Relaxed structures from a DFT study of gaseous NbCl3; name: niobium trichloride

They can include metastable forms and fragments. An ion may have rearranged or come apart. Learned potentials proposed many of the starting structures.

The neutral form of NbCl3 (3 Cl and 1 Nb atoms, triplet), relaxed in ωB97X-D3(BJ):
4
pbc="F F F"
Nb 0.002 0.083 -0.01
Cl 1.048 -1.403 -1.394
Cl 0.013 2.332 -0.284
Cl -1.063 -1.013 1.687

The cation of NbCl3 (3 Cl and 1 Nb atoms, charge +1, doublet), relaxed in ωB97X-D3(BJ):
4
pbc="F F F"
Nb -0.194 -0.013 -0.139
Cl 1.15 -1.234 -1.362
Cl 0.079 2.16 -0.171
Cl -1.035 -0.913 1.672

The anion of NbCl3 (3 Cl and 1 Nb atoms, charge -1, quartet), relaxed in ωB97X-D3(BJ):
4
pbc="F F F"
Nb -0.003 0 -0.002
Cl 1.235 -1.369 -1.524
Cl -0.113 2.367 -0.338
Cl -1.118 -0.998 1.865
